Relaxed structures from a DFT study of the reaction O-H* + MoOCl4 → O-MoOCl3* + HCl (first ligand exchange) on hydroxylated monoclinic HfO2(-111), with 2.3 terminal OH and 2.3 bridging OH per nm²

They can include metastable forms and reference structures, such as a clean host or a free molecule. Learned potentials proposed many of the starting structures, and made any amorphous part.

A slab (Cl3H11Hf36MoO79), relaxed in r2SCAN+rVV10 with the first 45 atoms held:
130
Lattice="11.8704 0 0 -4.9449 11.0328 0 0 0 27.5" pbc="T T F"
H 5.751 0.775 6.004
H 0.148 4.439 6
H 6.411 8.122 6.001
O 6.536 0.742 6.556
O 0.933 4.409 6.553
O 7.196 8.091 6.554
H 7.313 2.317 6.789
H 1.708 5.995 6.787
H -3.897 9.674 6.787
O 7.827 3.063 7.194
O 2.221 6.74 7.193
O -3.384 10.418 7.194
O 10.59 0.437 7.717
O 4.985 4.115 7.717
O -0.62 7.793 7.717
O 4.18 0.523 7.891
O -1.425 4.201 7.891
O 4.84 7.878 7.891
O 1.743 1.992 8.309
Hf 9.5 2.307 8.263
O 8.008 5.67 8.308
Hf 3.895 5.984 8.263
O 2.403 9.348 8.307
Hf -1.71 9.662 8.263
Hf 6.26 0.164 8.485
O 8.253 0.694 8.528
Hf 3.756 2.563 8.468
Hf 0.655 3.841 8.484
O 2.648 4.372 8.528
Hf -1.849 6.241 8.467
Hf 6.92 7.519 8.484
O -2.957 8.05 8.527
Hf 4.416 9.918 8.467
Hf 0.508 0.409 8.787
Hf 6.774 4.087 8.787
Hf 1.168 7.764 8.787
O 5.817 2.115 9.188
O 0.213 5.793 9.187
O 6.478 9.47 9.187
O -0.555 2.245 9.378
O 5.71 5.923 9.378
O 0.105 9.6 9.378
O 8.502 3.201 9.728
O 2.897 6.879 9.728
O -2.708 10.556 9.728
O 3.705 2.782 10.427
O -1.901 6.464 10.432
O 4.374 10.143 10.441
O 6.627 0.139 10.799
O 1.011 3.834 10.773
O 7.279 7.533 10.798
O 6.465 3.983 10.944
O 0.861 7.658 10.941
O 0.207 0.294 10.95
Hf 5.499 1.98 11.292
Hf -0.111 5.656 11.291
Hf 6.14 9.342 11.309
Hf -0.264 2.285 11.54
O 4.87 7.766 11.548
O 4.223 0.415 11.576
O -1.39 4.094 11.567
Hf 5.992 5.981 11.564
Hf 0.392 9.636 11.552
O 9.645 1.664 11.719
Hf 8.512 3.493 11.742
O 4.037 5.362 11.718
O -1.597 9.045 11.687
Hf -2.69 10.87 11.743
Hf 2.909 7.171 11.764
Hf 8.378 0.097 12.012
Hf 2.755 3.804 11.975
Hf -2.844 7.474 11.98
O 1.781 1.812 12.33
O 8.022 5.486 12.317
O 2.426 9.142 12.361
O 7.246 1.945 12.491
O 1.626 5.628 12.496
O -3.979 9.313 12.566
O 4.529 2.978 12.833
O -1.069 6.669 12.854
O 5.194 10.229 12.918
O -0.23 2.652 13.541
O 6.038 6.419 13.606
O 0.367 9.906 13.581
O 8.827 3.554 13.877
O 3.217 7.176 13.935
O -2.349 10.924 13.895
O 2.442 3.684 14.076
O -3.183 7.36 14.093
O 3.078 11.025 14.098
Hf 7.767 5.359 14.449
Hf 1.486 1.725 14.481
Hf 2.141 9.033 14.495
O 0.223 0.142 14.713
O 5.593 1.394 14.739
Hf -3.556 9.349 14.707
Hf 7.592 1.947 14.763
Hf 4.495 3.218 14.794
O 6.499 3.762 14.831
O 0.004 5.101 14.763
Hf 1.997 5.621 14.815
Hf -1.11 6.897 14.82
Hf 5.151 10.635 14.913
Hf -1.245 3.504 15.015
O 0.898 7.469 15
Hf -0.582 10.85 15.066
Hf 5.015 7.132 15.189
O 9.666 1.621 15.302
O 4.076 5.253 15.417
O 6.445 8.798 15.408
O -1.598 8.924 15.388
O -2.34 5.335 15.546
O 3.948 8.995 15.451
O 3.266 1.681 15.57
O 6.69 6.121 16.029
O 0.415 2.702 16.077
O 1.1 10.075 16.098
H 0.932 3.429 16.512
H 1.612 10.818 16.505
O 7.32 1.417 16.701
O 1.718 5.016 16.731
O -3.572 9.991 16.848
H 7.057 6.234 16.914
H 8.078 1.373 17.29
H 2.483 5.001 17.313
Cl 5.409 10.876 17.545
Mo 7.104 9.18 17.841
Cl 5.164 7.667 17.985
Cl 8.462 7.281 18.097
O 7.334 9.746 19.386
